Relaxed surfaces of Ta2GeBe3 (P63/mmc)

Miller indices refer to the conventional cell with roughly a = 4.8 Å, c = 7.6 Å. A slab's termination, or an adsorbate's site, needn't be the most stable one. Unless it was free, the lattice is the bulk crystal's, which may come from another functional.

A (0001) slab with BeGe2 beyond the crystal's formula (10 Be, 5 Ge and 6 Ta atoms), relaxed in r2SCAN:
21
Lattice="4.6681 0 0 -2.3341 4.0427 0 0 0 26.5584" pbc="T T F"
Ge 0 1.448 7.212
Be -1.117 3.399 7.578
Be 1.117 3.399 7.578
Ta 2.334 1.365 8.822
Ge 2.334 4.03 9.5
Ta 0 2.689 9.898
Be 1.255 0.719 11.343
Be 3.414 0.719 11.343
Be 2.334 2.591 11.344
Ta 0 2.696 12.773
Ge 0 0 13.279
Ta 2.334 1.346 13.786
Be 0 1.452 15.214
Be -1.079 3.324 15.215
Be 1.079 3.324 15.215
Ta 2.334 1.354 16.66
Ge 0 0.012 17.058
Ta 0 2.678 17.736
Be 1.217 0.643 18.98
Be 3.451 0.643 18.98
Ge 2.334 2.595 19.347

A (0001) slab with Ge6 beyond the crystal's formula (18 Be, 12 Ge and 12 Ta atoms), relaxed in r2SCAN:
42
Lattice="4.6681 0 0 0 8.0855 0 0 0 26.5584" pbc="T T F"
Ge 0.232 1.384 6.965
Ge 3.521 3.435 7.224
Ge 3.414 7.256 7.18
Be 1.198 7.289 7.546
Be 1.183 3.443 7.563
Be 2.249 5.404 7.595
Ta 2.343 1.346 8.82
Ta 0.006 5.398 8.836
Ge 0.016 0.007 9.49
Ge 2.317 4.06 9.543
Ta 4.666 2.68 9.844
Ta 2.335 6.76 9.89
Be 3.413 0.725 11.348
Be 2.336 2.583 11.342
Be 1.26 0.732 11.354
Be 1.067 4.775 11.361
Be 3.596 4.765 11.352
Be 0.001 6.639 11.352
Ta 4.666 2.692 12.769
Ta 2.334 6.739 12.783
Ge 0 0 13.279
Ge 2.334 4.043 13.279
Ta 2.334 1.347 13.775
Ta 0.002 5.393 13.79
Be 4.667 1.446 15.207
Be 1.073 3.321 15.206
Be 3.601 3.311 15.198
Be 2.332 5.503 15.217
Be 1.255 7.361 15.21
Be 3.408 7.354 15.205
Ta 2.333 1.325 16.668
Ta 0.002 5.405 16.715
Ge 2.351 4.025 17.015
Ge 4.652 8.079 17.068
Ta 4.663 2.688 17.722
Ta 2.325 6.739 17.738
Be 3.47 0.797 19.012
Be 2.419 2.681 18.963
Be 3.486 4.643 18.996
Ge 1.147 4.65 19.334
Ge 1.254 0.83 19.378
Ge 4.436 6.702 19.593

A (0001) slab with Ge3 beyond the crystal's formula (9 Be, 6 Ge and 6 Ta atoms), relaxed in r2SCAN:
21
Lattice="4.6681 0 0 -2.3341 4.0427 0 0 0 27.5881" pbc="T T F"
Ge 2.334 1.348 7.724
Ge 0 0 7.909
Ta 0 2.695 8.512
Be 1.223 0.706 9.947
Be 3.445 0.706 9.947
Be 2.334 2.63 9.947
Ta 0 2.695 11.292
Ge 0 0 11.889
Ta 2.334 1.348 12.368
Be 0 1.441 13.794
Be -1.086 3.322 13.794
Be 1.086 3.322 13.794
Ta 2.334 1.348 15.22
Ge 0 0 15.699
Ta 0 2.695 16.296
Be 1.223 0.706 17.641
Be 3.445 0.706 17.641
Be 2.334 2.63 17.641
Ta 0 2.695 19.076
Ge 0 0 19.679
Ge 2.334 1.348 19.864

A (0001) slab with Be3Ge2 beyond the crystal's formula (12 Be, 5 Ge and 6 Ta atoms), relaxed in r2SCAN:
23
Lattice="4.6681 0 0 -2.3341 4.0427 0 0 0 29.4147" pbc="T T F"
Ge 0 2.695 7.589
Be 1.217 0.703 8.924
Be 3.451 0.703 8.924
Be 2.334 2.638 8.924
Ta 0 2.695 10.332
Ge 0 0 10.836
Ta 2.334 1.348 11.328
Be 0 1.445 12.766
Be -1.082 3.32 12.766
Be 1.082 3.32 12.766
Ta 2.334 1.348 14.204
Ge 0 0 14.707
Ta 0 2.695 15.211
Be 1.252 0.723 16.648
Be 3.416 0.723 16.648
Be 2.334 2.597 16.648
Ta 0 2.695 18.087
Ge 0 0 18.579
Ta 2.334 1.348 19.082
Be 0 1.405 20.491
Be -1.117 3.34 20.491
Be 1.117 3.34 20.491
Ge 2.334 1.348 21.826
